Relaxed structures: CaPb2O2Cl2

One point defect at a time was put into a sheet of CaPb2O2Cl2: O vacancy; Cl vacancy. The perfect cell has 35 atoms. Its lattice was held, and the atoms relaxed.

A sheet of CaPb2O2Cl2, relaxed in r2SCAN+rVV10:
35
Lattice="8.8124 -7.3204 0 3.344 10.9574 0 0 0 16.852" pbc="T T F"
Cl 8.746 -5.349 6.547
Cl 7.652 -1.693 6.547
Cl 6.558 1.962 6.547
Cl 5.465 5.618 6.547
Cl 4.371 9.273 6.547
Pb 4.273 -2.704 6.913
Pb 9.804 0.942 6.913
Pb 3.179 0.951 6.913
Pb 2.086 4.607 6.913
Pb 8.711 4.597 6.913
O 5.591 -4.301 7.974
O 4.498 -0.646 7.974
O 3.404 3.01 7.974
O 10.029 3.001 7.974
O 2.31 6.665 7.974
Ca 7.719 -3.665 8.426
Ca 0 0 8.426
Ca 6.625 -0.009 8.426
Ca 5.531 3.646 8.426
Ca 4.438 7.302 8.426
O 9.846 -3.028 8.878
O 2.127 0.636 8.878
O 8.752 0.627 8.878
O 7.659 4.283 8.878
O 6.565 7.938 8.878
Pb 3.446 -0.96 9.939
Pb 10.071 -0.97 9.939
Pb 2.352 2.695 9.939
Pb 8.977 2.686 9.939
Pb 7.883 6.341 9.939
Cl 7.785 -5.636 10.305
Cl 6.692 -1.981 10.305
Cl 5.598 1.675 10.305
Cl 4.504 5.33 10.305
Cl 3.411 8.986 10.305

A neutral O vacancy in a sheet of CaPb2O2Cl2, 35-atom cell, relaxed in HSE06:
34
Lattice="8.9004 -7.4097 0 3.3685 11.0804 0 0 0 16.852" pbc="T T F"
Cl 7.6 -1.775 6.53
Cl 5.377 5.657 6.53
Cl 8.805 -5.46 6.566
Cl 6.697 2.004 6.571
Cl 4.359 9.399 6.566
Pb 4.357 -2.768 6.926
Pb 3.233 0.967 6.922
Pb 2.121 4.706 6.926
Pb 9.915 0.992 6.997
Pb 8.831 4.616 6.997
O 4.535 -0.674 7.949
O 3.42 3.054 7.949
O 5.66 -4.382 8.001
O 2.323 6.77 8.001
Ca 7.797 -3.712 8.429
Ca 6.677 -0.021 8.421
Ca 5.569 3.685 8.421
Ca 4.477 7.385 8.429
Ca 0.098 0.029 8.467
O 9.94 -3.044 8.865
O 8.806 0.59 8.894
O 2.176 0.651 8.873
O 7.683 4.343 8.894
O 6.635 8.003 8.865
Pb 9.205 2.754 9.772
Pb 3.506 -0.983 9.913
Pb 10.14 -1.001 9.94
Pb 2.39 2.747 9.913
Pb 7.924 6.405 9.94
Cl 7.93 -5.703 10.307
Cl 6.738 -2.015 10.306
Cl 5.496 1.644 10.265
Cl 4.524 5.384 10.306
Cl 3.495 9.121 10.307

A neutral O vacancy in a sheet of CaPb2O2Cl2, 35-atom cell, relaxed in PBEsol:
34
Lattice="8.8023 -7.3294 0 3.3306 10.9593 0 0 0 16.852" pbc="T T F"
Cl 7.56 -1.75 6.538
Cl 5.357 5.615 6.538
Cl 8.742 -5.396 6.586
Cl 6.731 2.014 6.581
Cl 4.342 9.311 6.586
Pb 4.288 -2.758 6.91
Pb 3.131 0.937 6.899
Pb 2.069 4.66 6.91
Pb 9.787 1.013 7
Pb 8.735 4.529 7
O 4.487 -0.659 7.917
O 3.388 3.015 7.917
O 5.611 -4.337 7.988
O 2.307 6.706 7.988
Ca 7.714 -3.668 8.428
Ca 6.603 -0.021 8.399
Ca 5.506 3.644 8.399
Ca 4.432 7.302 8.428
Ca 0.073 0.022 8.48
O 9.825 -3.012 8.884
O 2.124 0.635 8.893
O 8.695 0.589 8.925
O 7.59 4.283 8.925
O 6.556 7.913 8.884
Pb 9.123 2.73 9.798
Pb 3.495 -0.964 9.922
Pb 2.391 2.725 9.922
Pb 10.064 -0.977 9.959
Pb 7.874 6.344 9.959
Cl 5.408 1.618 10.233
Cl 7.797 -5.642 10.301
Cl 6.604 -2 10.279
Cl 4.42 5.298 10.279
Cl 3.417 8.997 10.301

A neutral O vacancy in a sheet of CaPb2O2Cl2, 35-atom cell, relaxed in r2SCAN:
34
Lattice="8.8709 -7.3775 0 3.3615 11.0372 0 0 0 16.852" pbc="T T F"
Cl 7.587 -1.76 6.531
Cl 5.373 5.638 6.531
Cl 8.79 -5.424 6.566
Cl 6.661 1.993 6.566
Cl 4.367 9.36 6.566
Pb 4.336 -2.761 6.914
Pb 3.217 0.963 6.907
Pb 2.107 4.689 6.914
Pb 9.883 0.996 6.987
Pb 8.806 4.595 6.987
O 4.518 -0.673 7.948
O 3.406 3.044 7.948
O 5.646 -4.365 8.002
O 2.321 6.749 8.002
Ca 7.773 -3.69 8.43
Ca 6.651 -0.019 8.419
Ca 5.548 3.669 8.419
Ca 4.469 7.353 8.43
Ca 0.088 0.026 8.46
O 9.906 -3.024 8.87
O 2.16 0.646 8.871
O 8.772 0.594 8.895
O 7.657 4.321 8.895
O 6.617 7.967 8.87
Pb 9.185 2.748 9.778
Pb 3.489 -0.979 9.926
Pb 2.378 2.734 9.926
Pb 10.113 -0.989 9.954
Pb 7.908 6.38 9.954
Cl 7.916 -5.67 10.309
Cl 6.713 -2.004 10.305
Cl 5.48 1.64 10.263
Cl 4.509 5.362 10.305
Cl 3.501 9.085 10.309

A neutral O vacancy in a sheet of CaPb2O2Cl2, 35-atom cell, relaxed in r2SCAN+rVV10:
34
Lattice="8.8124 -7.3204 0 3.344 10.9574 0 0 0 16.852" pbc="T T F"
Cl 7.55 -1.74 6.529
Cl 5.354 5.6 6.529
Cl 8.736 -5.378 6.564
Cl 6.627 1.983 6.562
Cl 4.346 9.292 6.564
Pb 4.303 -2.743 6.907
Pb 3.186 0.953 6.898
Pb 2.09 4.656 6.907
Pb 9.819 1.001 6.985
Pb 8.755 4.556 6.985
O 4.485 -0.666 7.946
O 3.382 3.02 7.946
O 5.61 -4.333 8.002
O 2.308 6.702 8.002
Ca 7.723 -3.658 8.429
Ca 6.607 -0.016 8.417
Ca 5.512 3.642 8.417
Ca 4.445 7.298 8.429
Ca 0.074 0.022 8.458
O 9.843 -2.997 8.871
O 2.139 0.64 8.868
O 8.716 0.596 8.898
O 7.612 4.289 8.898
O 6.58 7.91 8.871
Pb 9.133 2.732 9.79
Pb 3.465 -0.969 9.931
Pb 2.363 2.713 9.931
Pb 10.054 -0.975 9.961
Pb 7.867 6.337 9.961
Cl 7.865 -5.62 10.313
Cl 6.663 -1.988 10.305
Cl 5.448 1.63 10.265
Cl 4.477 5.321 10.305
Cl 3.486 9.016 10.313

A neutral Cl vacancy in a sheet of CaPb2O2Cl2, 35-atom cell, spin-polarized, relaxed in HSE06:
34
Lattice="8.9004 -7.4097 0 3.3685 11.0804 0 0 0 16.852" pbc="T T F"
Cl 8.7 -5.371 6.427
Cl 5.427 5.568 6.427
Cl 4.471 9.396 6.401
Cl 7.584 -1.686 6.681
Cl 6.519 1.876 6.681
Pb 4.444 -2.689 6.925
Pb 3.343 0.99 6.925
Pb 2.184 4.686 6.945
Pb 8.874 4.666 6.945
Pb 9.768 0.908 6.972
O 5.73 -4.382 7.994
O 10.158 2.965 8.004
O 3.488 3.11 7.994
O 2.323 6.813 8.004
O 4.436 -0.687 8.069
Ca 0.035 0.041 8.214
Ca 4.527 7.367 8.214
Ca 7.847 -3.736 8.463
Ca 5.612 3.734 8.463
Ca 6.567 -0.05 8.686
O 2.085 0.802 8.758
O 6.658 7.857 8.758
O 9.982 -3.05 8.872
O 8.776 0.611 8.942
O 7.773 4.333 8.872
Pb 3.001 -1.117 9.875
Pb 10.128 -1.027 9.933
Pb 2.395 2.717 9.912
Pb 9.007 2.723 9.933
Pb 7.969 6.427 9.912
Cl 7.985 -5.839 10.268
Cl 4.573 5.567 10.268
Cl 6.998 -2.077 10.442
Cl 5.814 1.881 10.442

A neutral Cl vacancy in a sheet of CaPb2O2Cl2, 35-atom cell, spin-polarized, relaxed in PBEsol:
34
Lattice="8.8023 -7.3294 0 3.3306 10.9593 0 0 0 16.852" pbc="T T F"
Cl 8.743 -5.251 6.51
Cl 5.517 5.532 6.51
Cl 4.438 9.298 6.489
Cl 7.586 -1.687 6.626
Cl 6.508 1.918 6.626
Pb 4.331 -2.694 6.912
Pb 9.699 0.909 6.911
Pb 3.234 0.973 6.912
Pb 2.053 4.587 6.935
Pb 8.66 4.596 6.935
O 10.05 2.973 7.936
O 2.324 6.707 7.936
O 5.615 -4.312 7.987
O 4.487 -0.65 7.991
O 3.419 3.03 7.987
Ca 8.808 -7.265 8.251
Ca 4.465 7.251 8.251
Ca 7.714 -3.653 8.491
Ca 6.58 -0.024 8.545
Ca 5.535 3.632 8.491
O 2.084 0.645 8.845
O 6.521 7.907 8.845
O 9.836 -3.006 8.922
O 8.695 0.609 8.91
O 7.663 4.257 8.922
Pb 3.369 -0.985 9.921
Pb 10.114 -0.921 9.94
Pb 2.34 2.673 9.944
Pb 9.04 2.667 9.94
Pb 7.849 6.353 9.944
Cl 7.861 -5.719 10.268
Cl 4.523 5.439 10.268
Cl 6.581 -2.046 10.362
Cl 5.471 1.666 10.362

A neutral Cl vacancy in a sheet of CaPb2O2Cl2, 35-atom cell, spin-polarized, relaxed in r2SCAN:
34
Lattice="8.8709 -7.3775 0 3.3615 11.0372 0 0 0 16.852" pbc="T T F"
Cl 8.708 -5.352 6.442
Cl 5.44 5.572 6.442
Cl 4.473 9.363 6.415
Cl 7.579 -1.678 6.674
Cl 6.514 1.882 6.674
Pb 4.415 -2.69 6.908
Pb 3.314 0.99 6.908
Pb 8.84 4.639 6.931
Pb 2.166 4.673 6.931
Pb 9.735 0.906 6.953
O 5.711 -4.367 7.985
O 10.131 2.953 8.004
O 3.477 3.103 7.985
O 2.319 6.791 8.004
O 4.421 -0.684 8.054
Ca 0.038 0.032 8.239
Ca 4.512 7.348 8.239
Ca 7.822 -3.721 8.458
Ca 5.595 3.723 8.458
Ca 6.54 -0.05 8.667
O 2.085 0.796 8.77
O 6.643 7.834 8.77
O 9.947 -3.03 8.876
O 8.738 0.608 8.933
O 7.75 4.312 8.876
Pb 3.017 -1.104 9.89
Pb 10.094 -1.012 9.945
Pb 2.401 2.716 9.927
Pb 8.982 2.706 9.945
Pb 7.961 6.403 9.927
Cl 7.945 -5.805 10.269
Cl 4.554 5.532 10.269
Cl 6.941 -2.075 10.428
Cl 5.762 1.863 10.428

A neutral Cl vacancy in a sheet of CaPb2O2Cl2, 35-atom cell, spin-polarized, relaxed in r2SCAN+rVV10:
34
Lattice="8.8124 -7.3204 0 3.344 10.9574 0 0 0 16.852" pbc="T T F"
Cl 8.676 -5.306 6.449
Cl 5.43 5.544 6.449
Cl 4.46 9.3 6.416
Cl 7.541 -1.664 6.669
Cl 6.482 1.876 6.669
Pb 4.378 -2.677 6.9
Pb 9.667 0.901 6.941
Pb 3.282 0.986 6.9
Pb 2.14 4.638 6.924
Pb 8.774 4.601 6.924
O 5.672 -4.336 7.982
O 4.393 -0.677 8.046
O 10.066 2.933 8.001
O 3.452 3.083 7.982
O 2.304 6.742 8.001
Ca 0.038 0.025 8.25
Ca 4.483 7.302 8.25
Ca 7.772 -3.693 8.458
Ca 5.56 3.699 8.458
Ca 6.497 -0.048 8.659
O 2.077 0.788 8.776
O 6.606 7.784 8.776
O 9.882 -3.001 8.881
O 8.679 0.605 8.927
O 7.704 4.28 8.881
Pb 3.018 -1.088 9.895
Pb 10.037 -0.993 9.95
Pb 2.395 2.702 9.935
Pb 8.936 2.686 9.95
Pb 7.923 6.359 9.935
Cl 7.884 -5.76 10.274
Cl 4.519 5.488 10.274
Cl 6.869 -2.064 10.423
Cl 5.701 1.842 10.423
